Relaxed surfaces of BiCl3 (R-3)

Miller indices refer to the conventional cell with roughly a = 6.8 Å, c = 18.0 Å. A slab's termination, or an adsorbate's site, needn't be the most stable one. Unless it was free, the lattice is the bulk crystal's, which may come from another functional.

A (0001) slab (6 Bi and 18 Cl atoms), relaxed in r2SCAN+rVV10:
24
Lattice="6.9191 0 0 -3.4595 5.9921 0 0 0 29.1602" pbc="T T F"
Cl -1.003 2.024 7.066
Cl 2.208 4.112 7.066
Cl -1.205 5.849 7.066
Bi 0 0 8.62
Bi 0 3.995 8.628
Cl 1.062 1.97 10.15
Cl -2.284 4.087 10.15
Cl 1.222 5.927 10.15
Cl 2.41 0.036 13.048
Cl 5.683 2.069 13.048
Cl 2.286 3.887 13.048
Bi 3.46 1.997 14.587
Bi 0 3.995 14.573
Cl 1.173 2.105 16.112
Cl -2.223 3.923 16.112
Cl 1.05 5.956 16.112
Cl 2.237 0.065 19.01
Cl 5.744 1.905 19.01
Cl 2.397 4.022 19.01
Bi 0 0 20.541
Bi 3.46 1.997 20.532
Cl 4.665 0.143 22.094
Cl 1.251 1.88 22.094
Cl 4.462 3.968 22.094

A (10-17) slab (10 Bi and 30 Cl atoms), relaxed in r2SCAN+rVV10:
40
Lattice="6.9191 0 0 -3.4595 15.1539 0 0 0 27.2166" pbc="T T F"
Cl 1.121 4.525 7.14
Cl 4.783 6.222 7.86
Bi 3.361 3.578 8.469
Cl 1 8.061 8.685
Cl 2.375 1.427 9.121
Bi -0.104 5.646 9.282
Cl -2.216 10.076 9.461
Cl 5.648 3.229 9.873
Cl 1.213 11.649 10.124
Cl 2.502 4.818 10.482
Bi -0.016 9.331 10.869
Cl -2.485 13.655 10.975
Cl -1.11 6.917 11.496
Bi 3.446 11.193 11.617
Cl 4.682 0.374 11.846
Cl 2.271 8.823 12.281
Cl 1.162 2.065 12.593
Cl -1.218 10.542 13.012
Bi 3.456 14.853 13.217
Cl 4.543 3.987 13.414
Cl 2.376 12.4 13.802
Bi 3.463 1.534 14
Cl 1.218 5.845 14.204
Cl -1.162 14.322 14.624
Cl 4.648 7.564 14.936
Cl 5.696 0.859 15.371
Bi 3.473 5.194 15.6
Cl 1.11 9.47 15.72
Cl 2.485 2.732 16.241
Bi 0.016 7.056 16.348
Cl -2.502 11.569 16.735
Cl 5.706 4.738 17.093
Cl 1.271 13.158 17.343
Cl 2.216 6.311 17.755
Bi 0.104 10.741 17.935
Cl -2.375 14.96 18.096
Cl -1 8.326 18.532
Bi 3.558 12.809 18.748
Cl 2.136 10.165 19.356
Cl -1.121 11.862 20.077

A (0001) slab (8 Bi and 24 Cl atoms), relaxed in r2SCAN+rVV10 with the first 10 atoms held:
32
Lattice="6.9191 0 0 -3.4595 5.9921 0 0 0 35.0045" pbc="T T F"
Bi 3.46 1.997 14.588
Bi 0 3.995 14.572
Cl 1.138 2.117 16.086
Cl -2.195 3.948 16.086
Cl 1.057 5.919 16.086
Cl 2.195 0.047 18.918
Cl 5.781 1.878 18.918
Cl 2.402 4.068 18.918
Bi 0 0 20.432
Bi 3.46 1.997 20.417
Cl -1.005 2.021 7.064
Cl 2.211 4.111 7.064
Cl -1.207 5.851 7.064
Bi 0 0 8.619
Bi 0 3.995 8.624
Cl 1.065 1.972 10.146
Cl -2.284 4.084 10.146
Cl 1.219 5.928 10.146
Cl 2.408 0.069 13.046
Cl 5.655 2.05 13.046
Cl 2.316 3.872 13.046
Cl 4.603 0.122 21.959
Cl 1.264 1.944 21.959
Cl 4.511 3.925 21.959
Cl -1.065 2.022 24.858
Cl 2.241 4.059 24.858
Cl -1.176 5.903 24.858
Bi 0 0 26.381
Bi 0 3.995 26.385
Cl 1.005 1.973 27.941
Cl -2.253 4.135 27.941
Cl 1.248 5.875 27.941
